Relaxed crystal structures

SrTaO3F (Cmc21), relaxed in r2SCAN:
{"group": "Cmc2_1", "cell": {"a": 3.887, "b": 14.785, "c": 5.822}, "sites": [["Sr", "4a", 0, 0.1613, 0], ["Ta", "4a", 0, 0.4206, 0.0263], ["O", "4a", 0, 0.086, 0.5833], ["F", "4a", 0, 0.3002, 0.2427], ["O", "4a", 0, 0.3419, 0.782], ["O", "4a", 0, 0.4674, 0.3784]]}

BaTaO3F (Cmc21), relaxed in r2SCAN:
{"group": "Cmc2_1", "cell": {"a": 3.965, "b": 15.003, "c": 6.087}, "sites": [["Ba", "4a", 0, 0.1542, 0], ["Ta", "4a", 0, 0.4227, 0.0173], ["O", "4a", 0, 0.0773, 0.5624], ["F", "4a", 0, 0.3063, 0.2249], ["O", "4a", 0, 0.3409, 0.7941], ["O", "4a", 0, 0.471, 0.3548]]}

LaTiO3F (Cmc21), relaxed in r2SCAN:
{"group": "Cmc2_1", "cell": {"a": 3.874, "b": 14.139, "c": 5.59}, "sites": [["La", "4a", 0, 0.145, 0], ["Ti", "4a", 0, 0.4199, 0.0195], ["O", "4a", 0, 0.0847, 0.5704], ["F", "4a", 0, 0.2941, 0.2436], ["O", "4a", 0, 0.3403, 0.7641], ["O", "4a", 0, 0.464, 0.3797]]}

BaTaO3Br (Cmc21), relaxed in r2SCAN:
{"group": "Cmc2_1", "cell": {"a": 3.953, "b": 18.641, "c": 6.289}, "sites": [["Ba", "4a", 0, 0.1278, 0], ["Ta", "4a", 0, 0.452, -0.0054], ["O", "4a", 0, 0.0455, 0.5429], ["Br", "4a", 0, 0.2983, 0.1619], ["O", "4a", 0, 0.395, 0.7628], ["O", "4a", 0, 0.461, 0.342]]}

BaNbO3F (Cmc21), relaxed in r2SCAN:
{"group": "Cmc2_1", "cell": {"a": 3.961, "b": 15.007, "c": 6.129}, "sites": [["Ba", "4a", 0, 0.1543, 0], ["Nb", "4a", 0, 0.423, 0.0206], ["O", "4a", 0, 0.0774, 0.5727], ["F", "4a", 0, 0.3043, 0.2302], ["O", "4a", 0, 0.3427, 0.7997], ["O", "4a", 0, 0.47, 0.3667]]}

RaNbO3F (Cmc21), relaxed in r2SCAN:
{"group": "Cmc2_1", "cell": {"a": 3.869, "b": 15.361, "c": 6.638}, "sites": [["Ra", "4a", 0, 0.1544, 0], ["Nb", "4a", 0, 0.4055, 0.0377], ["O", "4a", 0, 0.0648, 0.5766], ["O", "4a", 0, 0.3118, 0.2082], ["O", "4a", 0, 0.3487, 0.8015], ["F", "4a", 0, 0.4688, 0.3887]]}

SrNbO3F (Cmc21), relaxed in r2SCAN:
{"group": "Cmc2_1", "cell": {"a": 3.875, "b": 14.793, "c": 5.863}, "sites": [["Sr", "4a", 0, 0.1614, 0], ["Nb", "4a", 0, 0.421, 0.0284], ["O", "4a", 0, 0.0864, 0.5925], ["F", "4a", 0, 0.2982, 0.2479], ["O", "4a", 0, 0.3436, 0.7872], ["O", "4a", 0, 0.4667, 0.3888]]}
